Relaxed structures from a DFT study of the reaction HfCl4 → HfCl3* + Cl* (dissociative adsorption) on bare Rh(111)

They can include metastable forms and reference structures, such as a clean host or a free molecule. Learned potentials proposed many of the starting structures, and made any amorphous part.

A slab (Cl4HfRh64, net moment 1.3 μB), relaxed in r2SCAN+rVV10 with the first 32 atoms held:
69
Lattice="10.7142 0 0 -5.3571 9.2788 0 0 0 25" pbc="T T F"
Rh 0 1.546 6
Rh 2.679 1.546 6
Rh 5.357 1.546 6
Rh 8.036 1.546 6
Rh -1.339 3.866 6
Rh 1.339 3.866 6
Rh 4.018 3.866 6
Rh 6.696 3.866 6
Rh -2.679 6.186 6
Rh 0 6.186 6
Rh 2.679 6.186 6
Rh 5.357 6.186 6
Rh -4.018 8.506 6
Rh -1.339 8.506 6
Rh 1.339 8.506 6
Rh 4.018 8.506 6
Rh 1.339 0.773 8.187
Rh 4.018 0.773 8.187
Rh 6.696 0.773 8.187
Rh 9.375 0.773 8.187
Rh 0 3.093 8.187
Rh 2.679 3.093 8.187
Rh 5.357 3.093 8.187
Rh 8.036 3.093 8.187
Rh -1.339 5.413 8.187
Rh 1.339 5.413 8.187
Rh 4.018 5.413 8.187
Rh 6.696 5.413 8.187
Rh -2.679 7.732 8.187
Rh 0 7.732 8.187
Rh 2.679 7.732 8.187
Rh 5.357 7.732 8.187
Rh 5.358 0.012 10.339
Rh -1.338 2.317 10.331
Rh 1.339 2.315 10.339
Rh 4.025 2.315 10.349
Rh -0.005 4.641 10.343
Rh 2.682 4.645 10.34
Rh 5.36 4.638 10.337
Rh 8.033 4.635 10.332
Rh 1.344 6.95 10.31
Rh -1.336 6.966 10.338
Rh 4.013 6.972 10.348
Rh 6.693 6.962 10.333
Rh -2.678 9.277 10.34
Rh 8.042 0.012 10.378
Rh 6.693 2.302 10.379
Rh 5.342 9.275 10.357
Rh 0.023 1.56 12.485
Rh 2.664 1.552 12.489
Rh -1.321 3.891 12.487
Rh 1.343 3.872 12.496
Rh 4.008 3.878 12.49
Rh 6.687 3.897 12.488
Rh -2.678 6.192 12.49
Rh -0.001 6.184 12.499
Rh 2.665 6.172 12.491
Rh 5.364 6.177 12.486
Rh -4.006 8.507 12.49
Rh -1.348 8.489 12.498
Rh 1.309 8.465 12.499
Rh 5.334 1.555 12.589
Rh 8.055 1.599 12.581
Rh 4.036 8.489 12.596
Hf 1.779 9.215 14.806
Cl 8.371 2.11 14.943
Cl 5.094 1.389 14.985
Cl 4.064 8.196 14.992
Cl 0.888 7.671 16.324

A slab (Cl4HfRh64, net moment 1.4 μB), relaxed in r2SCAN+rVV10 with the first 32 atoms held:
69
Lattice="10.7142 0 0 -5.3571 9.2788 0 0 0 25" pbc="T T F"
Rh 0 1.546 6
Rh 2.679 1.546 6
Rh 5.357 1.546 6
Rh 8.036 1.546 6
Rh -1.339 3.866 6
Rh 1.339 3.866 6
Rh 4.018 3.866 6
Rh 6.696 3.866 6
Rh -2.679 6.186 6
Rh 0 6.186 6
Rh 2.679 6.186 6
Rh 5.357 6.186 6
Rh -4.018 8.506 6
Rh -1.339 8.506 6
Rh 1.339 8.506 6
Rh 4.018 8.506 6
Rh 1.339 0.773 8.187
Rh 4.018 0.773 8.187
Rh 6.696 0.773 8.187
Rh 9.375 0.773 8.187
Rh 0 3.093 8.187
Rh 2.679 3.093 8.187
Rh 5.357 3.093 8.187
Rh 8.036 3.093 8.187
Rh -1.339 5.413 8.187
Rh 1.339 5.413 8.187
Rh 4.018 5.413 8.187
Rh 6.696 5.413 8.187
Rh -2.679 7.732 8.187
Rh 0 7.732 8.187
Rh 2.679 7.732 8.187
Rh 5.357 7.732 8.187
Rh 0.001 -0.001 10.333
Rh 2.682 0.002 10.335
Rh 1.346 2.318 10.338
Rh 6.69 2.298 10.348
Rh 9.367 2.319 10.344
Rh -2.661 4.645 10.3
Rh -0.003 4.637 10.337
Rh 2.684 4.637 10.347
Rh 5.34 4.644 10.309
Rh 1.335 6.964 10.34
Rh 4.02 6.963 10.335
Rh -0.004 9.278 10.339
Rh 8.03 0.017 10.363
Rh 4.033 2.334 10.391
Rh 6.698 6.949 10.353
Rh -1.362 6.954 10.376
Rh 6.705 3.882 12.39
Rh 0.016 1.539 12.485
Rh 2.653 1.54 12.495
Rh -1.315 3.872 12.478
Rh 1.334 3.868 12.49
Rh 0.004 6.182 12.499
Rh 2.663 6.198 12.487
Rh 5.345 6.206 12.483
Rh -4.021 8.506 12.491
Rh -1.351 8.49 12.492
Rh 1.339 8.485 12.492
Rh 4.02 8.498 12.491
Rh 5.328 1.512 12.62
Rh 8.07 1.53 12.607
Rh 3.994 3.886 12.604
Rh -2.688 6.158 12.611
Hf 6.364 3.28 14.679
Cl 5.14 1.112 15.001
Cl 8.416 1.949 15.053
Cl 4.17 4.358 15.062
Cl -3.125 5.449 15.056

A slab (Cl4HfRh64, net moment 0.9 μB), relaxed in r2SCAN+rVV10 with the first 32 atoms held:
69
Lattice="10.7142 0 0 -5.3571 9.2788 0 0 0 25" pbc="T T F"
Rh 0 1.546 6
Rh 2.679 1.546 6
Rh 5.357 1.546 6
Rh 8.036 1.546 6
Rh -1.339 3.866 6
Rh 1.339 3.866 6
Rh 4.018 3.866 6
Rh 6.696 3.866 6
Rh -2.679 6.186 6
Rh 0 6.186 6
Rh 2.679 6.186 6
Rh 5.357 6.186 6
Rh -4.018 8.506 6
Rh -1.339 8.506 6
Rh 1.339 8.506 6
Rh 4.018 8.506 6
Rh 1.339 0.773 8.187
Rh 4.018 0.773 8.187
Rh 6.696 0.773 8.187
Rh 9.375 0.773 8.187
Rh 0 3.093 8.187
Rh 2.679 3.093 8.187
Rh 5.357 3.093 8.187
Rh 8.036 3.093 8.187
Rh -1.339 5.413 8.187
Rh 1.339 5.413 8.187
Rh 4.018 5.413 8.187
Rh 6.696 5.413 8.187
Rh -2.679 7.732 8.187
Rh 0 7.732 8.187
Rh 2.679 7.732 8.187
Rh 5.357 7.732 8.187
Rh 2.691 0.003 10.338
Rh 8.023 0.003 10.338
Rh 1.345 2.316 10.331
Rh 4.021 2.307 10.338
Rh 6.692 2.307 10.338
Rh 9.369 2.316 10.332
Rh 0 4.646 10.331
Rh 2.684 4.642 10.342
Rh 5.357 4.636 10.33
Rh 8.03 4.642 10.342
Rh -4.015 6.961 10.33
Rh -1.331 6.969 10.339
Rh 1.33 6.969 10.337
Rh 4.014 6.961 10.33
Rh 5.357 9.273 10.342
Rh 5.357 0 10.463
Rh 0 1.556 12.493
Rh 2.65 1.563 12.481
Rh 8.063 1.563 12.481
Rh -1.331 3.861 12.493
Rh 1.331 3.861 12.493
Rh 3.997 3.885 12.483
Rh 6.717 3.886 12.483
Rh -2.686 6.159 12.483
Rh -0.001 6.153 12.481
Rh 2.685 6.158 12.483
Rh 5.357 6.186 12.487
Rh -4.045 8.513 12.483
Rh 4.045 8.514 12.483
Rh 5.357 1.587 12.627
Rh -1.375 8.485 12.629
Rh 1.374 8.485 12.628
Hf 5.366 0.006 14.936
Cl 5.358 2.431 14.926
Cl -2.09 8.077 14.935
Cl 2.101 8.058 14.926
Cl 5.379 0.013 17.3

A slab (Cl4HfRh64, net moment 1.3 μB), relaxed in r2SCAN+rVV10 with the first 32 atoms held:
69
Lattice="10.7142 0 0 -5.3571 9.2788 0 0 0 25" pbc="T T F"
Rh 0 1.546 6
Rh 2.679 1.546 6
Rh 5.357 1.546 6
Rh 8.036 1.546 6
Rh -1.339 3.866 6
Rh 1.339 3.866 6
Rh 4.018 3.866 6
Rh 6.696 3.866 6
Rh -2.679 6.186 6
Rh 0 6.186 6
Rh 2.679 6.186 6
Rh 5.357 6.186 6
Rh -4.018 8.506 6
Rh -1.339 8.506 6
Rh 1.339 8.506 6
Rh 4.018 8.506 6
Rh 1.339 0.773 8.187
Rh 4.018 0.773 8.187
Rh 6.696 0.773 8.187
Rh 9.375 0.773 8.187
Rh 0 3.093 8.187
Rh 2.679 3.093 8.187
Rh 5.357 3.093 8.187
Rh 8.036 3.093 8.187
Rh -1.339 5.413 8.187
Rh 1.339 5.413 8.187
Rh 4.018 5.413 8.187
Rh 6.696 5.413 8.187
Rh -2.679 7.732 8.187
Rh 0 7.732 8.187
Rh 2.679 7.732 8.187
Rh 5.357 7.732 8.187
Rh 2.681 0.004 10.333
Rh 5.359 0 10.331
Rh 10.711 0.001 10.333
Rh 1.342 2.318 10.336
Rh 9.362 2.317 10.348
Rh -2.668 4.639 10.31
Rh -0.004 4.633 10.34
Rh 2.686 4.636 10.348
Rh 5.348 4.632 10.338
Rh -1.344 6.962 10.343
Rh 1.343 6.962 10.339
Rh 4.02 6.959 10.34
Rh 6.692 6.952 10.338
Rh 8.032 0.015 10.357
Rh 4.031 2.332 10.379
Rh 6.689 2.307 10.377
Rh 0.01 1.545 12.486
Rh 2.647 1.539 12.488
Rh -1.335 3.884 12.491
Rh 1.324 3.869 12.489
Rh 6.716 3.912 12.499
Rh -2.679 6.187 12.5
Rh -0.004 6.18 12.496
Rh 2.665 6.195 12.489
Rh 5.367 6.201 12.498
Rh -4.023 8.502 12.491
Rh -1.352 8.477 12.487
Rh 1.338 8.479 12.485
Rh 4.023 8.494 12.49
Rh 5.32 1.504 12.58
Rh 8.058 1.539 12.596
Rh 3.998 3.882 12.588
Hf 6.301 3.129 14.806
Cl 5.036 0.973 14.943
Cl 8.324 1.658 14.991
Cl 4.022 4.174 14.983
Cl 7.189 4.665 16.334

A slab (Cl4HfRh64, net moment 1.5 μB), relaxed in r2SCAN+rVV10 with the first 32 atoms held:
69
Lattice="10.7142 0 0 -5.3571 9.2788 0 0 0 25" pbc="T T F"
Rh 0 1.546 6
Rh 2.679 1.546 6
Rh 5.357 1.546 6
Rh 8.036 1.546 6
Rh -1.339 3.866 6
Rh 1.339 3.866 6
Rh 4.018 3.866 6
Rh 6.696 3.866 6
Rh -2.679 6.186 6
Rh 0 6.186 6
Rh 2.679 6.186 6
Rh 5.357 6.186 6
Rh -4.018 8.506 6
Rh -1.339 8.506 6
Rh 1.339 8.506 6
Rh 4.018 8.506 6
Rh 1.339 0.773 8.187
Rh 4.018 0.773 8.187
Rh 6.696 0.773 8.187
Rh 9.375 0.773 8.187
Rh 0 3.093 8.187
Rh 2.679 3.093 8.187
Rh 5.357 3.093 8.187
Rh 8.036 3.093 8.187
Rh -1.339 5.413 8.187
Rh 1.339 5.413 8.187
Rh 4.018 5.413 8.187
Rh 6.696 5.413 8.187
Rh -2.679 7.732 8.187
Rh 0 7.732 8.187
Rh 2.679 7.732 8.187
Rh 5.357 7.732 8.187
Rh 0.003 0 10.337
Rh 5.355 0.002 10.337
Rh 8.034 0.003 10.335
Rh -1.345 2.329 10.34
Rh 4.022 2.32 10.334
Rh 6.689 2.306 10.347
Rh -0.009 4.643 10.34
Rh 2.682 4.636 10.341
Rh 5.357 4.647 10.319
Rh -4.013 6.952 10.345
Rh 1.336 6.959 10.337
Rh 4.024 6.955 10.336
Rh -2.676 9.277 10.33
Rh 1.354 2.313 10.359
Rh -2.666 4.645 10.382
Rh -1.345 6.966 10.381
Rh -0.002 1.526 12.484
Rh 8.038 1.529 12.495
Rh 2.649 1.571 12.522
Rh 5.393 1.565 12.528
Rh 1.358 3.882 12.485
Rh 4.019 3.9 12.497
Rh 6.658 3.85 12.512
Rh 0.028 6.188 12.488
Rh 2.683 6.19 12.497
Rh 5.337 6.188 12.494
Rh -4.057 8.509 12.482
Rh -1.319 8.487 12.509
Rh 1.374 8.491 12.493
Rh 4.014 8.504 12.494
Rh -1.294 3.837 12.607
Rh -2.684 6.23 12.615
Cl 4.016 0.783 14.37
Hf 7.585 4.317 14.742
Cl -0.906 3.453 15.068
Cl -2.9 6.684 15.08
Cl 6.152 3.423 16.348

A slab (Cl4HfRh64, net moment 1.6 μB), relaxed in r2SCAN+rVV10 with the first 32 atoms held:
69
Lattice="10.7142 0 0 -5.3571 9.2788 0 0 0 25" pbc="T T F"
Rh 0 1.546 6
Rh 2.679 1.546 6
Rh 5.357 1.546 6
Rh 8.036 1.546 6
Rh -1.339 3.866 6
Rh 1.339 3.866 6
Rh 4.018 3.866 6
Rh 6.696 3.866 6
Rh -2.679 6.186 6
Rh 0 6.186 6
Rh 2.679 6.186 6
Rh 5.357 6.186 6
Rh -4.018 8.506 6
Rh -1.339 8.506 6
Rh 1.339 8.506 6
Rh 4.018 8.506 6
Rh 1.339 0.773 8.187
Rh 4.018 0.773 8.187
Rh 6.696 0.773 8.187
Rh 9.375 0.773 8.187
Rh 0 3.093 8.187
Rh 2.679 3.093 8.187
Rh 5.357 3.093 8.187
Rh 8.036 3.093 8.187
Rh -1.339 5.413 8.187
Rh 1.339 5.413 8.187
Rh 4.018 5.413 8.187
Rh 6.696 5.413 8.187
Rh -2.679 7.732 8.187
Rh 0 7.732 8.187
Rh 2.679 7.732 8.187
Rh 5.357 7.732 8.187
Rh 1.329 2.331 10.308
Rh 6.701 2.324 10.326
Rh 9.376 2.315 10.338
Rh 0.008 4.638 10.34
Rh 2.685 4.632 10.336
Rh 5.354 4.635 10.336
Rh 8.033 4.638 10.339
Rh -1.34 6.958 10.334
Rh 4.018 6.955 10.333
Rh -5.351 9.277 10.335
Rh -2.67 9.274 10.338
Rh 2.674 9.278 10.332
Rh 5.338 0.009 10.392
Rh 4.031 2.334 10.382
Rh 1.353 6.954 10.363
Rh 6.682 6.954 10.365
Rh 0.003 1.546 12.496
Rh 2.636 1.539 12.502
Rh 8.057 1.545 12.482
Rh 1.311 3.845 12.495
Rh -1.33 3.862 12.497
Rh 6.736 3.863 12.482
Rh -2.67 6.169 12.484
Rh -0.002 6.172 12.487
Rh 2.646 6.204 12.525
Rh 5.391 6.206 12.523
Rh -4.032 8.507 12.495
Rh 1.357 8.494 12.491
Rh 4.021 8.534 12.488
Rh 5.4 1.545 12.614
Rh 4.008 3.837 12.55
Rh -1.336 8.472 12.608
Cl 4.021 5.431 14.376
Hf 3.594 1.244 14.747
Cl 5.897 1.922 15.037
Cl -1.633 8.158 15.123
Cl 2.252 2.334 16.312

A slab (Cl4HfRh64, net moment 1.5 μB), relaxed in r2SCAN+rVV10 with the first 32 atoms held:
69
Lattice="10.7142 0 0 -5.3571 9.2788 0 0 0 25" pbc="T T F"
Rh 0 1.546 6
Rh 2.679 1.546 6
Rh 5.357 1.546 6
Rh 8.036 1.546 6
Rh -1.339 3.866 6
Rh 1.339 3.866 6
Rh 4.018 3.866 6
Rh 6.696 3.866 6
Rh -2.679 6.186 6
Rh 0 6.186 6
Rh 2.679 6.186 6
Rh 5.357 6.186 6
Rh -4.018 8.506 6
Rh -1.339 8.506 6
Rh 1.339 8.506 6
Rh 4.018 8.506 6
Rh 1.339 0.773 8.187
Rh 4.018 0.773 8.187
Rh 6.696 0.773 8.187
Rh 9.375 0.773 8.187
Rh 0 3.093 8.187
Rh 2.679 3.093 8.187
Rh 5.357 3.093 8.187
Rh 8.036 3.093 8.187
Rh -1.339 5.413 8.187
Rh 1.339 5.413 8.187
Rh 4.018 5.413 8.187
Rh 6.696 5.413 8.187
Rh -2.679 7.732 8.187
Rh 0 7.732 8.187
Rh 2.679 7.732 8.187
Rh 5.357 7.732 8.187
Rh 2.68 0.002 10.34
Rh 5.359 0.005 10.334
Rh 8.035 0.001 10.331
Rh 1.345 2.321 10.331
Rh -2.682 4.646 10.335
Rh -0.001 4.635 10.337
Rh 2.68 4.649 10.313
Rh 6.69 6.949 10.35
Rh -1.343 6.961 10.337
Rh 4.019 6.954 10.339
Rh 5.356 9.277 10.329
Rh 4.048 2.306 10.352
Rh 6.693 2.333 10.358
Rh 9.356 2.313 10.359
Rh 5.371 4.647 10.384
Rh 1.344 6.972 10.36
Rh 5.318 1.549 12.55
Rh 8.08 1.544 12.517
Rh 0.019 1.553 12.489
Rh 2.667 1.551 12.501
Rh -1.31 3.873 12.485
Rh 1.34 3.864 12.496
Rh 3.966 3.85 12.513
Rh -2.658 6.202 12.484
Rh -0.002 6.174 12.493
Rh 2.657 6.17 12.486
Rh -4.005 8.526 12.488
Rh -1.365 8.494 12.492
Rh 1.333 8.453 12.512
Rh 4.037 8.516 12.477
Rh 6.742 3.875 12.615
Rh 5.349 6.244 12.601
Cl 6.699 0.656 14.375
Hf 4.942 4.328 14.73
Cl 7.3 3.926 15.048
Cl 4.928 6.707 15.076
Cl 3.71 3.198 16.355

A slab (Cl4HfRh64, net moment 1.6 μB), relaxed in r2SCAN+rVV10 with the first 32 atoms held:
69
Lattice="10.7142 0 0 -5.3571 9.2788 0 0 0 25" pbc="T T F"
Rh 0 1.546 6
Rh 2.679 1.546 6
Rh 5.357 1.546 6
Rh 8.036 1.546 6
Rh -1.339 3.866 6
Rh 1.339 3.866 6
Rh 4.018 3.866 6
Rh 6.696 3.866 6
Rh -2.679 6.186 6
Rh 0 6.186 6
Rh 2.679 6.186 6
Rh 5.357 6.186 6
Rh -4.018 8.506 6
Rh -1.339 8.506 6
Rh 1.339 8.506 6
Rh 4.018 8.506 6
Rh 1.339 0.773 8.187
Rh 4.018 0.773 8.187
Rh 6.696 0.773 8.187
Rh 9.375 0.773 8.187
Rh 0 3.093 8.187
Rh 2.679 3.093 8.187
Rh 5.357 3.093 8.187
Rh 8.036 3.093 8.187
Rh -1.339 5.413 8.187
Rh 1.339 5.413 8.187
Rh 4.018 5.413 8.187
Rh 6.696 5.413 8.187
Rh -2.679 7.732 8.187
Rh 0 7.732 8.187
Rh 2.679 7.732 8.187
Rh 5.357 7.732 8.187
Rh -0.004 0.008 10.345
Rh 2.679 0.003 10.33
Rh 5.358 0.003 10.335
Rh 4.019 2.317 10.337
Rh 6.681 2.32 10.347
Rh -2.673 4.63 10.34
Rh -0.002 4.63 10.34
Rh 2.677 4.638 10.337
Rh 5.359 4.637 10.335
Rh -4.016 6.962 10.337
Rh 1.338 6.963 10.341
Rh 4.017 6.966 10.336
Rh 2.685 9.275 10.319
Rh -1.328 2.327 10.382
Rh 1.343 2.312 10.38
Rh -1.337 6.975 10.359
Rh 8.003 1.521 12.512
Rh 2.673 1.574 12.51
Rh 5.391 1.568 12.528
Rh 1.355 3.889 12.487
Rh 4.022 3.903 12.492
Rh 6.683 3.877 12.495
Rh -2.698 6.194 12.484
Rh 0.022 6.194 12.485
Rh 2.684 6.188 12.497
Rh 5.354 6.184 12.494
Rh -4.034 8.47 12.482
Rh -1.333 8.467 12.523
Rh 1.369 8.49 12.497
Rh 4.009 8.487 12.494
Rh 0.035 1.52 12.615
Rh -1.342 3.919 12.608
Cl 4.026 0.767 14.37
Hf 8.874 2.097 14.741
Cl 0.318 1.101 15.08
Cl -1.462 4.454 15.066
Cl 7.374 1.321 16.349
